Relaxed structures: P6222 NbGe2(10-10) on P4/nmm CaHI(001)

3 cells of NbGe2(10-10) on 6 of CaHI(001), with [1-21-3] along [100]; the film is strained by +0.8% and −4.8% in the plane and +1.3% along its normal. The learned potential PET-MAD placed the film on the substrate, for up to three pairs of terminations. DFT then relaxed up to 6 Å on each side of the interface, with the rest of the substrate held and the rest of the film rigid, and the same atoms of each slab alone.

The interface (36 Ca, 54 Ge, 36 H, 36 I and 27 Nb atoms), relaxed in r2SCAN+rVV10:
189
Lattice="8.0232 0 0 0 12.0348 0 0 0 51.2" pbc="T T F"
I 2.009 -0.001 6.807
I 6.02 -0.001 6.807
I 2.009 4.011 6.807
I 6.02 4.011 6.807
I 2.009 8.022 6.807
I 6.02 8.022 6.807
Ca 0.002 2.004 8.4
Ca 4.013 2.004 8.4
Ca 0.002 6.016 8.4
Ca 4.013 6.016 8.4
Ca 0.002 10.027 8.4
Ca 4.013 10.027 8.4
H 0.002 0 9.613
H 4.014 0 9.613
H 2.004 2.005 9.612
H 6.016 2.005 9.612
H 0.002 4.011 9.613
H 4.014 4.011 9.613
H 2.004 6.017 9.612
H 6.016 6.017 9.612
H 0.002 8.023 9.613
H 4.014 8.023 9.613
H 2.004 10.028 9.612
H 6.016 10.028 9.612
Ca 2.006 0 10.824
Ca 6.017 0 10.824
Ca 2.006 4.012 10.824
Ca 6.017 4.012 10.824
Ca 2.006 8.023 10.824
Ca 6.017 8.023 10.824
I 0 2.006 12.396
I 4.012 2.006 12.396
I 0 6.017 12.396
I 4.012 6.017 12.396
I 0 10.029 12.396
I 4.012 10.029 12.396
I 2.006 0 15.581
I 6.017 0 15.581
I 2.006 4.012 15.581
I 6.017 4.012 15.581
I 2.006 8.023 15.581
I 6.017 8.023 15.581
Ca 0 2.006 17.153
Ca 4.012 2.006 17.153
Ca 0 6.017 17.153
Ca 4.012 6.017 17.153
Ca 0 10.029 17.153
Ca 4.012 10.029 17.153
H 0 0 18.368
H 4.012 0 18.368
H 2.006 2.006 18.368
H 6.017 2.006 18.368
H 0 4.012 18.368
H 4.012 4.012 18.368
H 2.006 6.017 18.368
H 6.017 6.017 18.368
H 0 8.023 18.368
H 4.012 8.023 18.368
H 2.006 10.029 18.368
H 6.017 10.029 18.368
Ca 2.006 0 19.582
Ca 6.017 0 19.582
Ca 2.006 4.012 19.582
Ca 6.017 4.012 19.582
Ca 2.006 8.023 19.582
Ca 6.017 8.023 19.582
I 0 2.006 21.154
I 4.012 2.006 21.154
I 0 6.017 21.154
I 4.012 6.017 21.154
I 0 10.029 21.154
I 4.012 10.029 21.154
I 2.006 0 24.339
I 6.017 0 24.339
I 2.006 4.012 24.339
I 6.017 4.012 24.339
I 2.006 8.023 24.339
I 6.017 8.023 24.339
Ca 4.012 2.006 25.847
Ca 0.001 2.006 25.947
Ca 0.024 6.039 25.883
Ca 4.031 6.027 25.905
Ca 3.995 10.021 25.905
Ca 8.001 10.01 25.884
H 3.994 0.018 27.108
H 2.061 2.014 27.097
H 5.963 1.999 27.097
H 4.03 3.995 27.108
H 0.04 4.075 27.097
H 2.051 6.031 27.138
H 6.058 6.035 27.094
H 0.002 8.024 27.113
H 1.969 10.013 27.095
H 5.975 10.018 27.139
H 7.985 11.973 27.097
H 4.013 8.024 27.172
Ca 6.053 4.027 28.242
Ca 1.973 12.022 28.245
Ca 2.056 4.022 28.302
Ca 5.968 12.027 28.304
Ca 1.99 8.033 28.354
Ca 6.038 8.016 28.355
I 0 2.008 29.626
I 4.209 5.946 29.893
I 0.093 6.053 29.898
I 7.938 9.997 29.897
I 3.822 10.102 29.895
I 4.011 2.008 30.023
Nb 5.221 4.053 32.301
Nb 0.01 8.028 32.255
Nb 2.826 12.004 32.301
Ge 0.344 0.467 32.745
Ge 7.702 3.554 32.746
Ge 2.453 7.515 32.732
Ge 5.59 8.538 32.734
Ge 2.802 4.495 32.816
Ge 5.245 11.56 32.813
Ge 6.664 6.034 33.369
Ge 1.381 10.023 33.366
Ge 4.022 2.012 33.509
Nb 6.485 1.667 34.315
Nb 1.56 2.356 34.315
Nb 1.068 5.692 34.335
Nb 4.237 6.354 34.319
Nb 3.808 9.705 34.319
Nb 6.977 10.365 34.334
Ge 2.684 0.005 35.01
Ge 5.36 4.018 35.01
Ge 0.011 8.029 34.995
Ge 0.25 0.342 35.711
Ge 7.795 3.68 35.712
Ge 2.912 4.364 35.716
Ge 2.446 7.694 35.697
Ge 5.6 8.364 35.697
Ge 5.134 11.694 35.715
Nb 4.023 2.012 36.403
Nb 6.69 6.024 36.389
Nb 1.355 10.034 36.389
Ge 6.507 1.699 37.156
Ge 1.538 2.324 37.156
Ge 1.153 5.714 37.164
Ge 4.206 6.338 37.154
Ge 3.839 9.72 37.155
Ge 6.891 10.343 37.163
Ge 2.686 0.006 37.826
Ge 5.36 4.017 37.826
Ge 0.011 8.029 37.826
Nb 0.21 0.334 38.613
Nb 7.835 3.687 38.615
Nb 2.885 4.346 38.613
Nb 2.486 7.699 38.615
Nb 5.559 8.357 38.613
Nb 5.161 11.71 38.615
Ge 4.026 2.013 39.38
Ge 6.7 6.025 39.38
Ge 1.352 10.037 39.38
Ge 6.489 1.683 40.105
Ge 1.561 2.343 40.102
Ge 1.14 5.695 40.105
Ge 4.236 6.354 40.102
Ge 3.815 9.706 40.105
Ge 6.91 10.366 40.102
Nb 2.684 0.007 40.704
Nb 5.359 4.019 40.704
Nb 0.01 8.03 40.704
Ge 7.822 3.768 41.55
Ge 2.474 7.78 41.55
Ge 5.148 11.792 41.55
Ge 0.226 0.256 41.555
Ge 2.9 4.268 41.555
Ge 5.575 8.279 41.555
Ge 4.023 2.012 42.411
Ge 6.697 6.023 42.411
Ge 1.348 10.035 42.411
Nb 6.544 1.75 42.906
Nb 1.502 2.274 42.906
Nb 1.195 5.762 42.906
Nb 4.176 6.286 42.906
Nb 3.869 9.773 42.906
Nb 6.851 10.298 42.906
Ge 2.685 0.005 43.678
Ge 5.359 4.017 43.678
Ge 0.011 8.028 43.678
Ge 0.159 0.055 44.43
Ge 7.886 3.973 44.428
Ge 2.834 4.067 44.43
Ge 2.537 7.984 44.428
Ge 5.508 8.078 44.43
Ge 5.212 11.996 44.428

The strained slab of P6222 NbGe2(10-10) alone (54 Ge and 27 Nb atoms), relaxed in r2SCAN+rVV10:
81
Lattice="8.0232 0 0 0 12.0348 0 0 0 25.6" pbc="T T F"
Nb 2.688 0.006 6.792
Nb 5.362 4.019 6.792
Nb 0.013 8.03 6.792
Ge 0.202 0.611 7.01
Ge 7.848 3.419 7.012
Ge 2.876 4.62 7.01
Ge 2.499 7.43 7.012
Ge 5.55 8.632 7.011
Ge 5.174 11.443 7.013
Ge 4.023 2.014 7.825
Ge 6.698 6.026 7.825
Ge 1.349 10.037 7.825
Nb 6.462 1.689 8.686
Nb 1.586 2.336 8.688
Nb 1.113 5.7 8.686
Nb 4.26 6.348 8.687
Nb 3.788 9.712 8.686
Nb 6.934 10.359 8.688
Ge 2.686 0.006 9.44
Ge 5.361 4.018 9.44
Ge 0.012 8.03 9.44
Ge 0.242 0.346 10.065
Ge 7.805 3.679 10.065
Ge 2.916 4.357 10.065
Ge 2.456 7.691 10.065
Ge 5.591 8.369 10.065
Ge 5.13 11.703 10.065
Nb 4.023 2.013 10.802
Nb 6.697 6.024 10.802
Nb 1.348 10.036 10.802
Ge 6.511 1.694 11.537
Ge 1.533 2.33 11.537
Ge 1.163 5.706 11.537
Ge 4.208 6.341 11.537
Ge 3.837 9.717 11.537
Ge 6.882 10.353 11.537
Ge 2.685 0.006 12.21
Ge 5.36 4.018 12.21
Ge 0.011 8.03 12.21
Nb 0.209 0.335 12.997
Nb 7.834 3.688 13
Nb 2.884 4.347 12.997
Nb 2.486 7.699 13
Nb 5.558 8.358 12.997
Nb 5.16 11.711 13
Ge 4.025 2.014 13.764
Ge 6.7 6.026 13.764
Ge 1.351 10.037 13.764
Ge 6.488 1.684 14.489
Ge 1.561 2.343 14.487
Ge 1.14 5.695 14.489
Ge 4.235 6.355 14.487
Ge 3.814 9.707 14.489
Ge 6.91 10.367 14.487
Nb 2.683 0.008 15.088
Nb 5.358 4.019 15.088
Nb 0.009 8.031 15.088
Ge 0.225 0.257 15.939
Ge 7.822 3.769 15.934
Ge 2.9 4.268 15.939
Ge 2.473 7.781 15.934
Ge 5.574 8.28 15.939
Ge 5.147 11.792 15.934
Ge 4.022 2.012 16.795
Ge 6.696 6.024 16.795
Ge 1.348 10.036 16.795
Nb 6.543 1.751 17.29
Nb 1.501 2.275 17.29
Nb 1.194 5.762 17.29
Nb 4.176 6.287 17.29
Nb 3.869 9.774 17.29
Nb 6.85 10.298 17.29
Ge 2.684 0.006 18.062
Ge 5.359 4.017 18.062
Ge 0.01 8.029 18.062
Ge 0.159 0.056 18.814
Ge 7.885 3.973 18.812
Ge 2.833 4.067 18.814
Ge 2.537 7.985 18.812
Ge 5.507 8.079 18.814
Ge 5.211 11.997 18.812

The interface (36 Ca, 54 Ge, 36 H, 36 I and 27 Nb atoms), relaxed in r2SCAN+rVV10:
189
Lattice="8.0232 0 0 0 12.0348 0 0 0 51.2" pbc="T T F"
I 2.009 -0.001 6.559
I 6.02 -0.001 6.559
I 2.009 4.011 6.559
I 6.02 4.011 6.559
I 2.009 8.022 6.559
I 6.02 8.022 6.559
Ca 0.002 2.004 8.151
Ca 4.013 2.004 8.151
Ca 0.002 6.016 8.151
Ca 4.013 6.016 8.151
Ca 0.002 10.027 8.151
Ca 4.013 10.027 8.151
H 0.002 0 9.364
H 4.014 0 9.364
H 2.004 2.005 9.364
H 6.016 2.005 9.364
H 0.002 4.011 9.364
H 4.014 4.011 9.364
H 2.004 6.017 9.364
H 6.016 6.017 9.364
H 0.002 8.023 9.364
H 4.014 8.023 9.364
H 2.004 10.028 9.364
H 6.016 10.028 9.364
Ca 2.006 0 10.576
Ca 6.017 0 10.576
Ca 2.006 4.012 10.576
Ca 6.017 4.012 10.576
Ca 2.006 8.023 10.576
Ca 6.017 8.023 10.576
I 0 2.006 12.148
I 4.012 2.006 12.148
I 0 6.017 12.148
I 4.012 6.017 12.148
I 0 10.029 12.148
I 4.012 10.029 12.148
I 2.006 0 15.333
I 6.017 0 15.333
I 2.006 4.012 15.333
I 6.017 4.012 15.333
I 2.006 8.023 15.333
I 6.017 8.023 15.333
Ca 0 2.006 16.905
Ca 4.012 2.006 16.905
Ca 0 6.017 16.905
Ca 4.012 6.017 16.905
Ca 0 10.029 16.905
Ca 4.012 10.029 16.905
H 0 0 18.119
H 4.012 0 18.119
H 2.006 2.006 18.119
H 6.017 2.006 18.119
H 0 4.012 18.119
H 4.012 4.012 18.119
H 2.006 6.017 18.119
H 6.017 6.017 18.119
H 0 8.023 18.119
H 4.012 8.023 18.119
H 2.006 10.029 18.119
H 6.017 10.029 18.119
Ca 2.006 0 19.334
Ca 6.017 0 19.334
Ca 2.006 4.012 19.334
Ca 6.017 4.012 19.334
Ca 2.006 8.023 19.334
Ca 6.017 8.023 19.334
I 0 2.006 20.906
I 4.012 2.006 20.906
I 0 6.017 20.906
I 4.012 6.017 20.906
I 0 10.029 20.906
I 4.012 10.029 20.906
I 2.006 0 24.091
I 6.017 0 24.091
I 2.006 4.012 24.091
I 6.017 4.012 24.091
I 2.006 8.023 24.091
I 6.017 8.023 24.091
Ca 8.022 2.003 25.642
Ca 0.001 6.022 25.65
Ca 4.012 6.021 25.642
Ca 4.01 2.002 25.65
Ca 0 10.03 25.65
Ca 4.012 10.031 25.651
H 6.019 2.005 26.849
H 4.011 4.016 26.845
H 8.022 4.009 26.845
H 6.014 6.021 26.849
H 0.003 8.028 26.85
H 6.019 10.031 26.85
H -0.001 0.002 26.854
H 4.009 0 26.851
H 1.999 2.003 26.851
H 2.012 6.022 26.851
H 4.013 8.024 26.852
H 2.006 10.031 26.853
Ca 2.005 4.013 28.035
Ca 6.016 4.012 28.036
Ca 6.017 8.029 28.05
Ca 6.019 -0.001 28.053
Ca 2.012 8.032 28.054
Ca 2 12.031 28.058
I 3.997 2.009 29.587
I 8.012 2.01 29.634
I 0.01 6.02 29.582
I 4.019 6.019 29.633
I 4.023 10.037 29.618
I 8.019 10.026 29.621
Ge 5.111 0.36 32.734
Ge 7.078 7.733 32.746
Ge 2.399 8.389 32.719
Ge 1.784 11.741 32.704
Ge 4.397 3.724 32.81
Ge 7.807 4.368 32.815
Ge 0.756 2.015 33.416
Ge 3.418 6.075 33.419
Ge 6.097 10.066 33.396
Nb 3.214 1.688 34.244
Nb 6.315 2.391 34.23
Nb 5.882 5.704 34.232
Nb 0.96 6.406 34.244
Nb 0.538 9.712 34.223
Nb 3.636 10.418 34.225
Ge 7.428 0.028 34.796
Ge 2.086 4.046 34.819
Ge 4.768 8.066 34.799
Ge 5.006 0.347 35.603
Ge 4.52 3.731 35.619
Ge 7.675 4.363 35.621
Ge 7.191 7.749 35.605
Ge 2.336 8.38 35.596
Ge 1.836 11.75 35.593
Nb 0.751 2.039 36.361
Nb 3.422 6.056 36.361
Nb 6.098 10.066 36.366
Ge 3.234 1.733 37.057
Ge 6.287 2.338 37.058
Ge 5.908 5.756 37.058
Ge 0.938 6.36 37.058
Ge 0.563 9.758 37.053
Ge 3.609 10.373 37.053
Ge 7.438 0.032 37.713
Ge 2.087 4.048 37.718
Ge 4.759 8.065 37.714
Nb 4.96 0.364 38.534
Nb 4.561 3.717 38.536
Nb 7.634 4.376 38.534
Nb 7.236 7.729 38.536
Nb 2.285 8.388 38.534
Nb 1.887 11.741 38.536
Ge 0.75 2.044 39.264
Ge 3.425 6.056 39.264
Ge 6.099 10.068 39.264
Ge 3.22 1.699 40.024
Ge 6.305 2.386 40.023
Ge 5.894 5.711 40.024
Ge 0.956 6.398 40.023
Ge 0.546 9.722 40.024
Ge 3.63 10.409 40.023
Nb 7.434 0.036 40.645
Nb 2.085 4.048 40.645
Nb 4.76 8.059 40.645
Ge 4.99 0.338 41.499
Ge 4.531 3.749 41.495
Ge 7.664 4.349 41.499
Ge 7.206 7.761 41.495
Ge 2.315 8.361 41.499
Ge 1.857 11.773 41.495
Ge 0.746 2.042 42.021
Ge 3.42 6.054 42.021
Ge 6.094 10.065 42.021
Nb 3.211 1.715 42.853
Nb 6.302 2.37 42.856
Nb 5.886 5.727 42.853
Nb 0.953 6.382 42.856
Nb 0.537 9.738 42.853
Nb 3.627 10.393 42.856
Ge 7.438 0.042 43.713
Ge 2.089 4.054 43.713
Ge 4.764 8.065 43.713
Ge 4.816 0.286 44.503
Ge 4.72 3.803 44.512
Ge 7.49 4.297 44.503
Ge 7.395 7.814 44.512
Ge 2.141 8.309 44.503
Ge 2.046 11.826 44.512
Nb 0.754 2.045 44.698
Nb 3.429 6.056 44.698
Nb 6.103 10.068 44.698

The strained slab of P6222 NbGe2(10-10) alone (54 Ge and 27 Nb atoms), relaxed in r2SCAN+rVV10:
81
Lattice="8.0232 0 0 0 12.0348 0 0 0 25.6" pbc="T T F"
Ge 5.101 0.36 6.802
Ge 4.416 3.732 6.805
Ge 7.777 4.372 6.803
Ge 7.09 7.743 6.806
Ge 2.428 8.384 6.802
Ge 1.742 11.755 6.805
Ge 0.749 2.047 7.472
Ge 3.423 6.059 7.472
Ge 6.097 10.07 7.472
Nb 3.212 1.692 8.28
Nb 6.308 2.399 8.281
Nb 5.886 5.704 8.28
Nb 0.96 6.411 8.281
Nb 0.538 9.715 8.28
Nb 3.634 10.422 8.281
Ge 7.435 0.04 8.861
Ge 2.086 4.052 8.861
Ge 4.76 8.063 8.861
Ge 5.004 0.356 9.661
Ge 4.516 3.735 9.662
Ge 7.679 4.368 9.661
Ge 7.19 7.746 9.662
Ge 2.33 8.379 9.661
Ge 1.841 11.758 9.662
Nb 0.749 2.046 10.421
Nb 3.423 6.058 10.421
Nb 6.097 10.069 10.421
Ge 3.234 1.741 11.113
Ge 6.286 2.348 11.113
Ge 5.908 5.753 11.113
Ge 0.937 6.36 11.113
Ge 0.559 9.764 11.113
Ge 3.611 10.371 11.113
Ge 7.435 0.04 11.773
Ge 2.086 4.052 11.773
Ge 4.76 8.064 11.773
Nb 4.959 0.367 12.591
Nb 4.56 3.72 12.593
Nb 7.633 4.379 12.591
Nb 7.235 7.732 12.593
Nb 2.284 8.391 12.591
Nb 1.886 11.744 12.593
Ge 0.749 2.047 13.321
Ge 3.424 6.059 13.321
Ge 6.098 10.071 13.321
Ge 3.219 1.702 14.081
Ge 6.304 2.389 14.08
Ge 5.893 5.714 14.081
Ge 0.955 6.401 14.08
Ge 0.545 9.725 14.081
Ge 3.629 10.412 14.08
Nb 7.433 0.039 14.702
Nb 2.084 4.051 14.702
Nb 4.758 8.063 14.702
Ge 4.989 0.341 15.556
Ge 4.53 3.753 15.552
Ge 7.663 4.352 15.556
Ge 7.204 7.764 15.552
Ge 2.314 8.364 15.556
Ge 1.856 11.776 15.552
Ge 0.744 2.045 16.078
Ge 3.419 6.057 16.078
Ge 6.093 10.069 16.078
Nb 3.21 1.718 16.91
Nb 6.301 2.373 16.913
Nb 5.885 5.73 16.91
Nb 0.952 6.385 16.913
Nb 0.536 9.742 16.91
Nb 3.626 10.397 16.913
Ge 7.437 0.045 17.77
Ge 2.088 4.057 17.77
Ge 4.763 8.068 17.77
Ge 4.814 0.289 18.56
Ge 4.719 3.806 18.569
Ge 7.489 4.3 18.56
Ge 7.394 7.817 18.569
Ge 2.14 8.312 18.56
Ge 2.045 11.829 18.569
Nb 0.753 2.048 18.755
Nb 3.427 6.059 18.755
Nb 6.102 10.071 18.755
